Relaxed crystal structures

Mo3PN4 (P63/mcm), relaxed in r2SCAN+rVV10:
{"group": "P6_3/mcm", "cell": {"a": 5.145, "c": 7.522}, "sites": [["Mo", "6g", 0.3379, 0, 0.25], ["P", "2b", 0, 0, 0], ["N", "8h", "1/3", "2/3", 0.0908]]}

Mo3PN4 (P-42c), relaxed in r2SCAN+rVV10:
{"group": "P-42c", "cell": {"a": 5.43, "c": 6.017}, "sites": [["Mo", "2e", 0, 0, 0], ["Mo", "4h", 0.5, 0.202, 0.25], ["P", "2d", 0, 0.5, 0.25], ["N", "8n", 0.179, 0.3335, 0.0875]]}

Mo3PN4 (P63mc), no spin, relaxed in r2SCAN+rVV10:
{"group": "P6_3mc", "cell": {"a": 6.012, "c": 5.237}, "sites": [["Mo", "6c", 0.4801, 0.5199, 0], ["P", "2a", 0, 0, 0.2442], ["N", "2b", "1/3", "2/3", 0.2894], ["N", "6c", 0.8388, 0.1612, 0.2331]]}

Mo3PN4 (Cm), relaxed in r2SCAN+rVV10:
{"group": "Cm", "cell": {"a": 4.993, "b": 8.634, "c": 35.212, "beta": 90.1}, "sites": [["Mo", "2a", 0, 0, 0], ["Mo", "2a", 0.0008, 0, 0.2645], ["Mo", "2a", 0.0043, 0, 0.0793], ["Mo", "2a", 0.006, 0, 0.1572], ["Mo", "2a", 0.0067, 0, 0.5694], ["Mo", "2a", 0.3409, 0, 0.8473], ["Mo", "2a", 0.347, 0, 0.4148], ["Mo", "4b", 0.005, 0.3332, 0.0801], ["Mo", "4b", 0.0052, 0.3354, 0.0004], ["Mo", "4b", 0.0059, 0.334, 0.1616], ["Mo", "4b", 0.0084, 0.3366, 0.2588], ["Mo", "4b", 0.0106, 0.3346, 0.5694], ["Mo", "4b", 0.168, 0.168, 0.9234], ["Mo", "4b", 0.1745, 0.1668, 0.4918], ["Mo", "4b", 0.1823, 0.1625, 0.3369], ["Mo", "4b", 0.3366, 0.3351, 0.8451], ["Mo", "4b", 0.3376, 0.3365, 0.4144], ["P", "2a", 0.0517, 0, 0.7628], ["P", "2a", 0.3088, 0, 0.2103], ["P", "2a", 0.3895, 0, 0.6528], ["P", "4b", 0.32, 0.3567, 0.653], ["P", "4b", 0.3536, 0.3462, 0.2099], ["P", "4b", 0.4795, 0.143, 0.7628], ["N", "2a", 0.007, 0, 0.8822], ["N", "2a", 0.0131, 0, 0.3785], ["N", "2a", 0.0153, 0, 0.8099], ["N", "2a", 0.0165, 0, 0.4513], ["N", "2a", 0.0573, 0, 0.667], ["N", "2a", 0.3296, 0, 0.9641], ["N", "2a", 0.335, 0, 0.0402], ["N", "2a", 0.3365, 0, 0.5334], ["N", "2a", 0.3434, 0, 0.1184], ["N", "2a", 0.3483, 0, 0.2978], ["N", "2a", 0.3486, 0, 0.6056], ["N", "2a", 0.7169, 0, 0.7491], ["N", "4b", 0.0033, 0.3283, 0.4512], ["N", "4b", 0.003, 0.3297, 0.3782], ["N", "4b", 0.0037, 0.3278, 0.8821], ["N", "4b", 0.1474, 0.1896, 0.7495], ["N", "4b", 0.3368, 0.3211, 0.2971], ["N", "4b", 0.3366, 0.3302, 0.1182], ["N", "4b", 0.3387, 0.3332, 0.0399], ["N", "4b", 0.3403, 0.3361, 0.6057], ["N", "4b", 0.3409, 0.3294, 0.964], ["N", "4b", 0.3451, 0.3306, 0.5334], ["N", "4b", 0.487, 0.1889, 0.6669], ["N", "4b", 0.4988, 0.1616, 0.8099]]}

Mo13P3N12 (P-62m), relaxed in r2SCAN+rVV10:
{"group": "P-62m", "cell": {"a": 5.079, "c": 14.18}, "sites": [["P", "3f", 0.337, 0, 0], ["Mo", "6i", 0.6715, 0, 0.1221], ["N", "6i", 0.3414, 0, 0.2117], ["Mo", "4h", "1/3", "2/3", 0.3094], ["N", "6i", 0.6574, 0, 0.4105], ["Mo", "3g", 0.3268, 0, 0.5]]}

Mo13P3N12 (P-62m), no spin, relaxed in r2SCAN+rVV10:
{"group": "P-62m", "cell": {"a": 4.994, "c": 14.431}, "sites": [["P", "3f", 0.2962, 0, 0], ["Mo", "2e", 0, 0, 0.1338], ["Mo", "4h", "1/3", "2/3", 0.1165], ["N", "6i", 0.3438, 0, 0.2137], ["Mo", "4h", "1/3", "2/3", 0.3092], ["N", "6i", 0.6671, 0, 0.4098], ["Mo", "1b", 0, 0, 0.5], ["Mo", "2d", "1/3", "2/3", 0.5]]}

Mo3PN4 (P-31m), relaxed in r2SCAN+rVV10:
{"group": "P-31m", "cell": {"a": 4.912, "c": 25.82}, "sites": [["Mo", "2c", "1/3", "2/3", 0], ["N", "6k", 0.334, 0, 0.0562], ["Mo", "2e", 0, 0, 0.1072], ["Mo", "4h", "1/3", "2/3", 0.1072], ["N", "6k", 0.3328, 0, 0.1582], ["Mo", "4h", "1/3", "2/3", 0.2143], ["N", "6k", 0.6645, 0, 0.27], ["Mo", "2e", 0, 0, 0.3172], ["Mo", "4h", "1/3", "2/3", 0.3222], ["N", "6k", 0.6778, 0, 0.3698], ["P", "6k", 0.7376, 0, 0.4359]]}

Mo2PN4 (Fd-3m), relaxed in r2SCAN+rVV10:
{"group": "Fd-3m", "origin": 2, "cell": {"a": 8.178}, "sites": [["P", "8a", 0.125, 0.125, 0.125], ["Mo", "16d", 0.5, 0.5, 0.5], ["N", "32e", 0.2411, 0.2411, 0.2411]]}

Mo3PN4 (P3m1), relaxed in r2SCAN+rVV10:
{"group": "P3m1", "cell": {"a": 5.819, "c": 28.518}, "sites": [["Mo", "3d", 0.4944, 0.5056, 0], ["N", "3d", 0.8484, 0.1516, 0.0373], ["N", "1b", "1/3", "2/3", 0.0457], ["P", "1a", 0, 0, 0.0577], ["Mo", "1c", "2/3", "1/3", 0.0711], ["P", "1b", "1/3", "2/3", 0.1047], ["N", "1a", 0, 0, 0.1145], ["N", "3d", 0.4927, 0.5073, 0.1211], ["Mo", "3d", 0.8501, 0.1499, 0.1645], ["N", "3d", 0.1793, 0.8207, 0.2065], ["N", "1c", "2/3", "1/3", 0.2076], ["P", "1b", "1/3", "2/3", 0.2242], ["Mo", "1a", 0, 0, 0.2445], ["P", "1c", "2/3", "1/3", 0.2659], ["N", "1b", "1/3", "2/3", 0.2809], ["N", "3d", 0.8218, 0.1782, 0.2881], ["Mo", "3d", 0.1835, 0.8165, 0.329], ["N", "3d", 0.5116, 0.4884, 0.3736], ["N", "1a", 0, 0, 0.3716], ["P", "1c", "2/3", "1/3", 0.3923], ["Mo", "1b", "1/3", "2/3", 0.4167], ["P", "1a", 0, 0, 0.4285], ["N", "1c", "2/3", "1/3", 0.4509], ["N", "3d", 0.1507, 0.8493, 0.4521], ["Mo", "3d", 0.4886, 0.5114, 0.4916], ["N", "3d", 0.8293, 0.1707, 0.5441], ["N", "1b", "1/3", "2/3", 0.544], ["Mo", "3d", 0.5051, 0.4949, 0.5893], ["Mo", "1a", 0, 0, 0.5894], ["N", "3d", 0.8307, 0.1693, 0.6352], ["N", "1b", "1/3", "2/3", 0.6344], ["Mo", "3d", 0.4879, 0.5121, 0.6867], ["N", "3d", 0.1702, 0.8298, 0.7342], ["N", "1c", "2/3", "1/3", 0.7316], ["Mo", "3d", 0.4963, 0.5037, 0.7836], ["Mo", "1a", 0, 0, 0.7746], ["P", "3d", 0.1519, 0.8481, 0.8427], ["P", "1c", "2/3", "1/3", 0.8425], ["Mo", "3d", 0.4958, 0.5042, 0.9023], ["Mo", "1a", 0, 0, 0.9098], ["N", "3d", 0.1722, 0.8278, 0.9494], ["N", "1c", "2/3", "1/3", 0.95]]}

Mo2PN4 (R-3m), relaxed in r2SCAN+rVV10:
{"group": "R-3m", "cell": {"a": 5.785, "c": 28.467}, "sites": [["Mo", "3a", 0, 0, 0], ["Mo", "3b", 0, 0, 0.5], ["Mo", "18h", 0.1506, 0.8494, 0.0824], ["P", "6c", 0, 0, 0.1901], ["P", "6c", 0, 0, 0.3164], ["N", "6c", 0, 0, 0.1323], ["N", "6c", 0, 0, 0.3738], ["N", "18h", 0.1534, 0.8466, 0.7056], ["N", "18h", 0.1572, 0.8428, 0.2086]]}

Mo3PN4 (R3m), relaxed in r2SCAN+rVV10:
{"group": "R3m", "cell": {"a": 5.836, "c": 84.957}, "sites": [["Mo", "9b", 0.5104, 0.4896, 0], ["N", "9b", 0.1518, 0.8482, 0.0123], ["N", "9b", 0.5078, 0.4922, 0.0411], ["Mo", "9b", 0.148, 0.852, 0.0549], ["N", "9b", 0.8206, 0.1794, 0.0696], ["N", "9b", 0.1826, 0.8174, 0.0959], ["Mo", "9b", 0.8453, 0.1547, 0.1091], ["N", "9b", 0.5041, 0.4959, 0.1267], ["Mo", "9b", 0.8283, 0.1717, 0.1418], ["N", "9b", 0.5039, 0.4961, 0.157], ["Mo", "9b", 0.8467, 0.1533, 0.1745], ["N", "9b", 0.1818, 0.8182, 0.188], ["N", "9b", 0.8193, 0.1807, 0.2146], ["Mo", "9b", 0.1536, 0.8464, 0.2283], ["N", "9b", 0.4928, 0.5072, 0.2445], ["Mo", "9b", 0.1728, 0.8272, 0.2609], ["P", "9b", 0.5178, 0.4822, 0.2807], ["Mo", "9b", 0.1701, 0.8299, 0.3004], ["N", "9b", 0.4937, 0.5063, 0.3163], ["N", "3a", 0, 0, 0.6825], ["P", "3a", 0, 0, 0.0189], ["Mo", "3a", 0, 0, 0.3571], ["P", "3a", 0, 0, 0.702], ["N", "3a", 0, 0, 0.0382], ["N", "3a", 0, 0, 0.4023], ["P", "3a", 0, 0, 0.7426], ["Mo", "3a", 0, 0, 0.0838], ["P", "3a", 0, 0, 0.4213], ["N", "3a", 0, 0, 0.7622], ["N", "3a", 0, 0, 0.1266], ["Mo", "3a", 0, 0, 0.4751], ["N", "3a", 0, 0, 0.1569], ["N", "3a", 0, 0, 0.8549], ["P", "3a", 0, 0, 0.5284], ["Mo", "3a", 0, 0, 0.2004], ["P", "3a", 0, 0, 0.8744], ["N", "3a", 0, 0, 0.5477], ["N", "3a", 0, 0, 0.2455], ["Mo", "3a", 0, 0, 0.9245], ["P", "3a", 0, 0, 0.2805], ["Mo", "3a", 0, 0, 0.9701], ["N", "3a", 0, 0, 0.3164]]}

Mo3PN4 (P-6m2), relaxed in r2SCAN+rVV10:
{"group": "P-6m2", "cell": {"a": 5.786, "c": 18.378}, "sites": [["Mo", "1a", 0, 0, 0], ["Mo", "3j", 0.505, 0.495, 0], ["N", "6n", 0.8299, 0.1701, 0.0708], ["N", "2h", "1/3", "2/3", 0.0699], ["Mo", "6n", 0.4873, 0.5127, 0.1517], ["N", "6n", 0.1522, 0.8478, 0.2143], ["N", "2i", "2/3", "1/3", 0.2169], ["P", "2g", 0, 0, 0.2462], ["Mo", "2h", "1/3", "2/3", 0.2737], ["P", "2i", "2/3", "1/3", 0.3068], ["N", "2g", 0, 0, 0.3346], ["N", "6n", 0.5136, 0.4864, 0.3397], ["Mo", "6n", 0.1741, 0.8259, 0.4021], ["P", "1b", 0, 0, 0.5], ["P", "1d", "1/3", "2/3", 0.5]]}

Mo3PN4 (Pnma), relaxed in r2SCAN+rVV10:
{"group": "Pnma", "cell": {"a": 23.57, "b": 2.902, "c": 4.938}, "sites": [["Mo", "4c", 0.0443, 0.25, 0.0837], ["Mo", "4c", 0.19, 0.25, 0.6988], ["Mo", "4c", 0.3091, 0.25, 0.6887], ["P", "4c", 0.4311, 0.25, 0.9713], ["N", "4c", 0.1374, 0.25, 0.0311], ["N", "4c", 0.2504, 0.25, 0.027], ["N", "4c", 0.3616, 0.25, 0.0227], ["N", "4c", 0.4604, 0.25, 0.2728]]}
